Relaxed structures: P6/mmm MgB2(10-11) on Fm-3m Ir2P(100)

6 cells of MgB2(10-11) on 5 of Ir2P(100), with [1-210] along [01-3]; the film is strained by −0.3% and −5.0% in the plane and +0.4% along its normal. The learned potential PET-MAD placed the film on the substrate, for up to three pairs of terminations. DFT then relaxed up to 6 Å on each side of the interface, with the rest of the substrate held and the rest of the film rigid, and the same atoms of each slab alone.

The interface (72 B, 50 Ir, 36 Mg and 25 P atoms), relaxed in r2SCAN+rVV10:
183
Lattice="3.911 7.822 0 -7.822 3.911 0 0 0 38.4" pbc="T T F"
P -1.955 1.954 6.708
P -5.866 5.864 6.708
P -1.955 5.864 6.708
P 1.956 5.864 6.708
P -1.955 9.775 6.708
Ir -3.909 1.953 7.955
Ir 0.002 1.954 7.955
Ir -5.864 3.909 7.954
Ir -1.953 3.909 7.954
Ir -3.909 5.864 7.955
Ir 0.002 5.864 7.955
Ir -5.864 7.82 7.954
Ir -1.953 7.82 7.954
Ir 1.958 7.82 7.954
Ir -3.909 9.775 7.955
P -7.82 3.911 9.337
P -3.909 3.911 9.337
P 0.002 3.911 9.337
P -3.909 7.822 9.337
P 0.002 7.822 9.337
Ir -3.909 1.955 10.72
Ir 0.002 1.955 10.72
Ir -5.864 3.91 10.719
Ir -1.953 3.91 10.719
Ir -3.909 5.866 10.72
Ir 0.002 5.866 10.72
Ir -5.864 7.821 10.719
Ir -1.953 7.821 10.719
Ir 1.958 7.821 10.719
Ir -3.909 9.777 10.72
P -1.956 1.956 12.09
P -5.867 5.867 12.09
P -1.956 5.867 12.09
P 1.956 5.867 12.09
P -1.956 9.777 12.09
Ir -3.911 1.956 13.473
Ir 0 1.956 13.473
Ir -5.867 3.911 13.473
Ir -1.955 3.911 13.473
Ir 1.956 3.911 13.473
Ir -3.911 5.867 13.473
Ir 0 5.867 13.473
Ir -1.955 7.822 13.473
Ir 1.956 7.822 13.473
Ir -3.911 9.777 13.473
P -0.006 0.011 14.847
P -3.912 3.932 14.844
P -0.005 3.913 14.85
P -3.906 7.814 14.855
P -0.006 7.821 14.851
Ir -3.916 1.982 16.155
Ir 1.948 3.918 16.184
Ir -3.93 9.79 16.217
Ir 0.018 1.948 16.265
Ir -5.875 3.911 16.282
Ir -1.946 3.931 16.25
Ir -3.906 5.867 16.282
Ir 0.004 5.88 16.252
Ir -1.959 7.835 16.258
Ir 1.945 7.837 16.274
P -1.958 1.975 17.557
P -5.848 5.813 17.641
P 1.959 5.896 17.615
P -2.019 9.79 17.578
P -1.939 5.857 17.66
Ir -0.023 9.559 18.8
Ir 1.916 3.862 18.877
Ir -1.984 7.798 19.041
Ir -3.985 9.68 19.005
Ir 0.003 1.967 19.052
Ir -2.062 3.831 19.072
Ir 0.001 5.788 19.055
Ir -3.933 5.91 19.093
Ir 1.98 7.829 19.127
Ir -5.699 3.777 19.158
B 0.172 3.918 20.025
B -3.873 4.339 20.4
B -1.354 9.769 20.506
B 2.041 6.308 20.576
B -0.786 1.154 20.718
B -2.761 7.044 20.72
Mg -0.15 7.594 20.923
Mg -6.058 5.635 21.022
Mg -2.9 2.261 21.121
B -0.699 2.851 21.113
Mg -4.761 8.155 21.115
Mg -3.474 10.9 21.137
Mg -1.578 5.048 21.206
B -2.543 8.702 21.186
B 0.785 5.369 21.251
B -5.058 3.446 21.357
B -3.739 5.976 21.44
B 2.168 7.89 21.444
B -1.426 3.197 22.741
B -5.949 3.876 22.794
B -0.084 5.78 22.76
B -4.716 6.458 22.778
B 1.163 8.394 22.789
B -3.367 9.082 22.773
Mg -0.367 1.043 23.198
Mg 0.929 3.657 23.189
Mg -3.625 4.298 23.198
Mg 2.253 6.242 23.179
Mg -2.323 6.924 23.192
Mg -1.02 9.518 23.151
B -2.543 2.134 23.505
B -1.23 4.744 23.51
B -5.853 5.421 23.519
B 0.043 7.344 23.496
B -4.501 8.02 23.512
B -3.171 10.617 23.528
B -3.466 2.594 24.921
B -2.172 5.198 24.917
B -6.752 5.867 24.924
B -0.882 7.808 24.909
B -5.424 8.468 24.923
B -4.126 11.071 24.919
Mg -1.117 3.047 25.311
Mg -5.683 3.706 25.31
Mg 0.183 5.659 25.309
Mg -4.386 6.311 25.314
Mg 1.483 8.261 25.308
Mg -3.066 8.92 25.31
B -0.059 0.891 25.684
B 1.244 3.498 25.684
B -3.318 4.15 25.684
B 2.548 6.106 25.684
B -2.015 6.758 25.684
B -0.711 9.365 25.684
B -1.008 1.364 27.088
B 0.295 3.972 27.088
B -4.268 4.623 27.088
B 1.599 6.579 27.088
B -2.964 7.231 27.088
B -1.66 9.838 27.088
Mg -3.196 2.462 27.425
Mg -1.893 5.069 27.425
Mg -6.455 5.721 27.425
Mg -0.589 7.676 27.425
Mg -5.152 8.328 27.425
Mg -3.848 10.935 27.425
B -0.842 2.913 27.793
B -5.405 3.565 27.793
B 0.461 5.52 27.793
B -4.101 6.172 27.793
B 1.765 8.127 27.793
B -2.798 8.779 27.793
B -1.786 3.385 29.213
B -6.349 4.036 29.213
B -0.483 5.992 29.213
B -5.046 6.644 29.213
B 0.821 8.599 29.213
B -3.742 9.251 29.213
Mg -0.713 1.22 29.48
Mg 0.591 3.827 29.48
Mg -3.972 4.479 29.48
Mg 1.895 6.434 29.48
Mg -2.668 7.086 29.48
Mg -1.365 9.694 29.48
B -2.868 2.296 29.906
B -1.564 4.903 29.906
B -6.127 5.555 29.906
B -0.26 7.511 29.906
B -4.823 8.162 29.906
B -3.519 10.77 29.906
B 0.725 2.132 31.422
B -3.838 2.784 31.422
B 2.029 4.739 31.422
B -2.534 5.391 31.422
B 3.332 7.347 31.422
B -1.23 7.998 31.422
Mg -1.47 3.23 31.713
Mg -6.033 3.882 31.713
Mg -0.166 5.837 31.713
Mg -4.729 6.489 31.713
Mg 1.138 8.444 31.713
Mg -3.425 9.096 31.713
B -0.37 1.051 31.837
B 0.934 3.658 31.837
B -3.629 4.31 31.837
B 2.238 6.265 31.837
B -2.325 6.917 31.837
B -1.021 9.524 31.837

The strained slab of P6/mmm MgB2(10-11) alone (72 B and 36 Mg atoms), relaxed in r2SCAN+rVV10:
108
Lattice="3.911 7.822 0 -7.822 3.911 0 0 0 24" pbc="T T F"
B -0.81 1.279 6.467
B 0.493 3.886 6.467
B -4.07 4.538 6.467
B 1.797 6.494 6.467
B -2.766 7.146 6.467
B -1.462 9.753 6.467
Mg -2.972 2.36 6.617
Mg -1.668 4.967 6.617
Mg -6.231 5.619 6.617
Mg -0.364 7.574 6.617
Mg -4.927 8.226 6.617
Mg -3.624 10.833 6.617
B -0.588 2.797 6.861
B -5.151 3.449 6.861
B 0.716 5.405 6.861
B -3.847 6.056 6.861
B 2.019 8.012 6.861
B -2.543 8.664 6.861
B -1.538 3.273 8.441
B -6.101 3.925 8.442
B -0.235 5.88 8.442
B -4.798 6.532 8.441
B 1.069 8.487 8.442
B -3.494 9.139 8.442
Mg -0.428 1.087 8.845
Mg 0.876 3.695 8.845
Mg -3.687 4.347 8.845
Mg 2.18 6.302 8.845
Mg -2.383 6.954 8.845
Mg -1.079 9.561 8.845
B -2.602 2.175 9.118
B -1.298 4.782 9.118
B -5.861 5.434 9.118
B 0.005 7.389 9.118
B -4.558 8.041 9.118
B -3.254 10.649 9.118
B -3.555 2.651 10.573
B -2.251 5.258 10.573
B -6.814 5.91 10.573
B -0.948 7.866 10.573
B -5.511 8.518 10.573
B -4.207 11.125 10.573
Mg -1.191 3.099 10.933
Mg -5.754 3.751 10.933
Mg 0.112 5.706 10.933
Mg -4.45 6.358 10.933
Mg 1.416 8.314 10.933
Mg -3.147 8.965 10.933
B -0.127 0.937 11.298
B 1.177 3.544 11.298
B -3.386 4.196 11.298
B 2.481 6.152 11.298
B -2.082 6.803 11.298
B -0.778 9.411 11.298
B -1.075 1.41 12.703
B 0.228 4.017 12.703
B -4.335 4.669 12.703
B 1.532 6.625 12.703
B -3.031 7.277 12.703
B -1.727 9.884 12.703
Mg -3.263 2.507 13.04
Mg -1.96 5.115 13.04
Mg -6.523 5.767 13.04
Mg -0.656 7.722 13.04
Mg -5.219 8.374 13.04
Mg -3.915 10.981 13.04
B -0.909 2.958 13.408
B -5.472 3.61 13.408
B 0.394 5.566 13.408
B -4.169 6.218 13.408
B 1.698 8.173 13.408
B -2.865 8.825 13.408
B -1.854 3.43 14.827
B -6.416 4.082 14.827
B -0.55 6.038 14.827
B -5.113 6.689 14.827
B 0.754 8.645 14.827
B -3.809 9.297 14.827
Mg -0.78 1.266 15.094
Mg 0.524 3.873 15.094
Mg -4.039 4.525 15.094
Mg 1.827 6.48 15.094
Mg -2.735 7.132 15.094
Mg -1.432 9.739 15.094
B -2.935 2.342 15.52
B -1.631 4.949 15.52
B -6.194 5.601 15.52
B -0.327 7.556 15.52
B -4.89 8.208 15.52
B -3.586 10.816 15.52
B 0.658 2.178 17.037
B -3.905 2.83 17.037
B 1.962 4.785 17.037
B -2.601 5.437 17.037
B 3.265 7.392 17.037
B -1.298 8.044 17.037
Mg -1.537 3.276 17.327
Mg -6.1 3.927 17.327
Mg -0.233 5.883 17.327
Mg -4.796 6.535 17.327
Mg 1.07 8.49 17.327
Mg -3.492 9.142 17.327
B -0.437 1.096 17.451
B 0.867 3.704 17.451
B -3.696 4.356 17.451
B 2.171 6.311 17.451
B -2.392 6.963 17.451
B -1.088 9.57 17.451
